BaSrPbBi2 (Cmc21)

BaSrPbBi2 was built from BaSrCdBi2 (Cmc21; itself a constructed crystal) by replacing Cd by Pb.

VASP relaxed the cell in r2SCAN, with PBE PAW potentials (Sr_sv, Ba_sv_GW, Pb_d, Bi_d), a 520 eV cutoff, Gaussian smearing of 0.02 eV. That geometry also served for G0W0@HSE06 (VASP). A copy was also relaxed with PBEsol (VASP).

Computing times, on virtual CPUs of a shared Intel Xeon server
Method | k-points | One run
r2SCAN (VASP) | 5×3×5 | not given
r2SCAN (GPAW) | 5×3×5 | 28 min on 8 CPUs
PBEsol (VASP) | 5×3×5 | not given
GLLB-SC (GPAW) | 5×3×5 | 3.9 min on 4 CPUs
mTASK (VASP) | 5×3×5 | not given
revPBE0 (VASP) | 3×2×3 | not given
HSE06 (VASP) | 3×2×3 | not given
G0W0@HSE06 (VASP) | 2×1×2 | not given
evGW0@r2SCAN (VASP) | 2×1×2 | not given
One run is the wall time to compute the 10-atom cell from scratch, at fixed geometry with those k-points, plus any analysis of its bands, orbitals and charges, which differs between methods. Semilocal runs correct the energies, forces and stresses of HSE06 (VASP) for a coarse k-mesh, and a single run's time leaves them out.

The G0W0@HSE06 k-mesh misses a band edge, which was reached by a step of 0.09 eV along the r2SCAN bands. Spin-orbit coupling is left out of the properties listed below, though the crystal holds Bi and Pb.

Orthorhombic, Cmc21 (No. 36), with a = 4.883 Å, b = 21.618 Å, c = 7.529 Å
Sr 4a (0, 0.0334, 0.664)
Pb 4a (0, 0.6014, 0.376)
Ba 4a (0, 0.1936, 0.989)
Bi 4a (0, 0.1855, 0.475), 4a (0, 0.4309, 0.474)

Property | r2SCAN | G0W0@HSE06 | PBEsol
Band gap (eV) | 0.40 | 0.57 | 0.07
Formation energy (eV/atom) | −0.843 | n/a | −0.688
Volume per atom (Å³) | 39.74 | n/a | 37.98
Harmonic-mean electron mass (m_e) | 0.385 | n/a | n/a
Harmonic-mean hole mass (m_e) | 0.47 | n/a | n/a

In r2SCAN the gap is indirect; the valence edge is mainly Bi p. The self-consistent evGW0@r2SCAN in the program VASP gives a band gap of 0.49 eV. revPBE0 typically makes a semiconductor's gap 0.6 eV too wide. The hybrid revPBE0 in the program VASP disagrees on the band gap, giving 1.05 eV.

At 0 K, the machine-learned potential PET-OMat-S finds no imaginary vibration in a supercell of 40 atoms.